Relaxed structures: Immm RbO(011) on Immm CsO(010)

7 cells of RbO(011) on 4 of CsO(010), with [31-1] along [001]; the film is strained by −0.8% and −3.2% in the plane and +1.8% along its normal. The learned potential PET-MAD placed the film on the substrate, for up to three pairs of terminations. DFT then relaxed up to 6 Å on each side of the interface, with the rest of the substrate held and the rest of the film rigid, and the same atoms of each slab alone.

The interface (48 Cs, 104 O and 56 Rb atoms), relaxed in r2SCAN+rVV10:
208
Lattice="0 7.4847 0 -17.1228 0 0 0 0 50.4" pbc="T T F"
O -12.845 0.007 7.122
O -8.564 0.007 7.122
O -4.283 0.007 7.122
O -0.003 0.007 7.122
Cs -14.988 1.794 7.667
Cs -10.707 1.794 7.667
Cs -6.426 1.794 7.667
Cs -2.146 1.794 7.667
Cs -14.982 5.698 7.659
Cs -10.702 5.698 7.659
Cs -6.421 5.698 7.659
Cs -2.14 5.698 7.659
O -12.843 7.48 8.625
O -8.562 7.48 8.625
O -4.282 7.48 8.625
O -0.001 7.48 8.625
O -14.984 3.741 10.155
O -10.703 3.741 10.155
O -6.422 3.741 10.155
O -2.142 3.741 10.155
Cs -12.841 1.9 10.935
Cs -8.56 1.9 10.935
Cs -4.279 1.9 10.935
Cs 0.001 1.9 10.935
Cs -12.846 5.59 10.934
Cs -8.566 5.59 10.934
Cs -4.285 5.59 10.934
Cs -0.004 5.59 10.934
O -14.983 3.742 11.665
O -10.702 3.742 11.665
O -6.421 3.742 11.665
O -2.14 3.742 11.665
O -12.842 0 13.351
O -8.561 0 13.351
O -4.281 0 13.351
O 0 0 13.351
Cs -14.983 1.863 14.104
Cs -10.702 1.863 14.104
Cs -6.421 1.863 14.104
Cs -2.14 1.863 14.104
Cs -14.983 5.622 14.104
Cs -10.702 5.622 14.104
Cs -6.421 5.622 14.104
Cs -2.14 5.622 14.104
O -12.842 0 14.857
O -8.561 0 14.857
O -4.281 0 14.857
O 0 0 14.857
O -14.983 3.742 16.543
O -10.702 3.742 16.543
O -6.421 3.742 16.543
O -2.14 3.742 16.543
Cs -12.842 1.88 17.296
Cs -8.561 1.88 17.296
Cs -4.281 1.88 17.296
Cs 0 1.88 17.296
Cs -12.842 5.605 17.296
Cs -8.561 5.605 17.296
Cs -4.281 5.605 17.296
Cs 0 5.605 17.296
O -14.983 3.742 18.049
O -10.702 3.742 18.049
O -6.421 3.742 18.049
O -2.14 3.742 18.049
O -17.117 0.059 19.835
O -12.824 0.106 19.82
O -4.27 7.342 19.828
O -8.555 7.388 19.78
Cs -6.413 5.502 20.43
Cs -2.208 1.806 20.518
Cs -14.984 1.944 20.472
Cs -10.608 1.851 20.51
Cs -10.774 5.629 20.485
Cs -2.046 5.594 20.515
Cs -14.957 5.732 20.54
Cs -6.408 1.712 20.552
O -17.112 0.084 21.334
O -12.82 0.116 21.318
O -8.551 7.337 21.275
O -4.277 7.314 21.326
O -14.951 3.896 22.849
O -6.435 3.413 22.902
O -2.119 3.632 22.868
O -10.671 3.782 22.879
Cs -4.36 5.302 23.637
Cs -8.391 5.454 23.57
Cs -17 1.964 23.732
Cs -12.867 2.068 23.681
Cs -4.212 1.734 23.928
Cs -8.719 1.832 23.917
Cs -0.063 5.541 23.886
Cs -12.699 5.69 23.868
O -14.914 3.916 24.334
O -6.449 3.459 24.392
O -2.123 3.639 24.353
O -10.645 3.835 24.371
Rb -9.361 5.071 26.938
Rb -6.758 2.176 26.998
Rb -1.937 3.179 27.007
Rb -14.224 4.113 26.961
Rb -11.661 1.005 27.066
Rb -4.323 6.268 27.096
Rb -16.544 7.387 27.1
O -6.987 6.86 27.519
O -2.113 0.414 27.599
O -11.944 5.778 27.576
O -14.36 1.434 27.667
O -9.48 2.485 27.712
O -4.584 3.645 27.749
O -16.837 4.73 27.676
O -6.183 7.476 28.636
O -1.289 1.046 28.687
O -13.528 2.079 28.737
O -11.091 6.373 28.668
O -8.654 3.149 28.776
O -3.761 4.267 28.838
O -15.992 5.334 28.764
Rb -8.826 0.41 29.301
Rb -3.962 1.545 29.342
Rb -16.216 2.636 29.345
Rb -11.35 3.701 29.344
Rb -6.481 4.802 29.337
Rb -13.743 6.851 29.349
Rb -1.541 5.844 29.373
Rb -6.177 0.044 31.641
Rb -1.285 1.113 31.649
Rb -13.515 2.173 31.65
Rb -8.623 3.237 31.646
Rb -11.062 6.46 31.643
Rb -3.733 4.319 31.665
Rb -15.959 5.389 31.659
O -8.83 0.576 32.22
O -3.938 1.645 32.22
O -16.169 2.714 32.22
O -11.277 3.784 32.22
O -6.384 4.853 32.22
O -1.492 5.922 32.22
O -13.723 6.991 32.22
O -12.953 0.059 33.395
O -8.06 1.129 33.395
O -3.168 2.198 33.395
O -15.399 3.267 33.395
O -10.507 4.337 33.395
O -5.614 5.406 33.395
O -0.722 6.475 33.395
Rb -15.61 0.606 33.959
Rb -10.718 1.675 33.959
Rb -5.825 2.744 33.959
Rb -0.933 3.813 33.959
Rb -13.164 4.883 33.959
Rb -8.272 5.952 33.959
Rb -3.379 7.021 33.959
Rb -12.896 0.116 36.278
Rb -8.003 1.185 36.278
Rb -3.111 2.254 36.278
Rb -15.342 3.323 36.278
Rb -10.45 4.393 36.278
Rb -5.557 5.462 36.278
Rb -0.665 6.531 36.278
O -15.549 0.671 36.84
O -10.657 1.74 36.84
O -5.764 2.81 36.84
O -0.872 3.879 36.84
O -13.103 4.948 36.84
O -8.21 6.017 36.84
O -3.318 7.087 36.84
O -2.548 0.155 38.015
O -14.779 1.224 38.015
O -9.887 2.293 38.015
O -4.995 3.362 38.015
O -0.102 4.432 38.015
O -12.333 5.501 38.015
O -7.441 6.57 38.015
Rb -5.205 0.701 38.579
Rb -0.313 1.77 38.579
Rb -12.544 2.839 38.579
Rb -7.652 3.909 38.579
Rb -2.759 4.978 38.579
Rb -14.99 6.047 38.579
Rb -10.098 7.116 38.579
Rb -2.511 0.22 40.894
Rb -14.742 1.289 40.894
Rb -9.85 2.358 40.894
Rb -4.957 3.428 40.894
Rb -0.065 4.497 40.894
Rb -12.296 5.566 40.894
Rb -7.404 6.635 40.894
O -5.178 0.735 41.483
O -0.286 1.804 41.483
O -12.516 2.874 41.483
O -7.624 3.943 41.483
O -2.732 5.012 41.483
O -14.962 6.081 41.483
O -10.07 7.151 41.483
O -9.262 0.282 42.604
O -4.37 1.352 42.604
O -16.601 2.421 42.604
O -11.709 3.49 42.604
O -6.816 4.559 42.604
O -1.924 5.629 42.604
O -14.155 6.698 42.604
Rb -11.911 0.812 43.221
Rb -7.019 1.882 43.221
Rb -2.126 2.951 43.221
Rb -14.357 4.02 43.221
Rb -9.465 5.089 43.221
Rb -4.572 6.159 43.221
Rb -16.803 7.228 43.221

The strained slab of Immm RbO(011) alone (56 O and 56 Rb atoms), relaxed in r2SCAN+rVV10:
112
Lattice="0 7.4847 0 -17.1228 0 0 0 0 30.24" pbc="T T F"
Rb -11.697 0.944 7.022
Rb -6.804 2.013 7.021
Rb -1.913 3.083 7.022
Rb -14.143 4.152 7.023
Rb -9.25 5.22 7.021
Rb -4.357 6.289 7.019
Rb -16.588 7.359 7.021
O -2.126 0.399 7.652
O -14.357 1.468 7.654
O -9.465 2.536 7.654
O -4.573 3.606 7.654
O -16.803 4.676 7.654
O -11.91 5.744 7.653
O -7.017 6.813 7.651
O -1.287 1.032 8.731
O -13.518 2.101 8.733
O -8.625 3.17 8.733
O -3.733 4.24 8.732
O -15.964 5.31 8.733
O -11.07 6.378 8.732
O -6.177 7.447 8.73
Rb -8.858 0.468 9.358
Rb -3.968 1.539 9.359
Rb -16.199 2.609 9.36
Rb -11.306 3.677 9.36
Rb -6.415 4.747 9.359
Rb -1.523 5.817 9.359
Rb -13.752 6.885 9.359
Rb -6.189 0.052 11.665
Rb -1.297 1.121 11.665
Rb -13.528 2.191 11.665
Rb -8.635 3.26 11.665
Rb -3.743 4.329 11.665
Rb -15.974 5.398 11.665
Rb -11.082 6.468 11.665
O -8.847 0.589 12.227
O -3.954 1.658 12.227
O -16.185 2.727 12.227
O -11.293 3.797 12.227
O -6.4 4.866 12.227
O -1.508 5.935 12.227
O -13.739 7.004 12.227
O -12.969 0.072 13.402
O -8.077 1.142 13.402
O -3.184 2.211 13.402
O -15.415 3.28 13.402
O -10.523 4.349 13.402
O -5.631 5.419 13.402
O -0.738 6.488 13.402
Rb -15.626 0.619 13.966
Rb -10.734 1.688 13.966
Rb -5.841 2.757 13.966
Rb -0.949 3.826 13.966
Rb -13.18 4.896 13.966
Rb -8.288 5.965 13.966
Rb -3.395 7.034 13.966
Rb -12.912 0.129 16.285
Rb -8.02 1.198 16.285
Rb -3.127 2.267 16.285
Rb -15.358 3.336 16.285
Rb -10.466 4.406 16.285
Rb -5.573 5.475 16.285
Rb -0.681 6.544 16.285
O -15.565 0.684 16.847
O -10.673 1.753 16.847
O -5.78 2.822 16.847
O -0.888 3.892 16.847
O -13.119 4.961 16.847
O -8.227 6.03 16.847
O -3.334 7.099 16.847
O -2.564 0.168 18.022
O -14.795 1.237 18.022
O -9.903 2.306 18.022
O -5.011 3.375 18.022
O -0.118 4.445 18.022
O -12.349 5.514 18.022
O -7.457 6.583 18.022
Rb -5.222 0.714 18.586
Rb -0.329 1.783 18.586
Rb -12.56 2.852 18.586
Rb -7.668 3.921 18.586
Rb -2.776 4.991 18.586
Rb -15.006 6.06 18.586
Rb -10.114 7.129 18.586
Rb -2.527 0.233 20.901
Rb -14.758 1.302 20.901
Rb -9.866 2.371 20.901
Rb -4.973 3.44 20.901
Rb -0.081 4.51 20.901
Rb -12.312 5.579 20.901
Rb -7.42 6.648 20.901
O -5.194 0.748 21.49
O -0.302 1.817 21.49
O -12.532 2.887 21.49
O -7.64 3.956 21.49
O -2.748 5.025 21.49
O -14.979 6.094 21.49
O -10.086 7.164 21.49
O -9.278 0.295 22.611
O -4.386 1.365 22.611
O -16.617 2.434 22.611
O -11.725 3.503 22.611
O -6.832 4.572 22.611
O -1.94 5.642 22.611
O -14.171 6.711 22.611
Rb -11.927 0.825 23.228
Rb -7.035 1.894 23.228
Rb -2.142 2.964 23.228
Rb -14.373 4.033 23.228
Rb -9.481 5.102 23.228
Rb -4.588 6.171 23.228
Rb -16.819 7.241 23.228
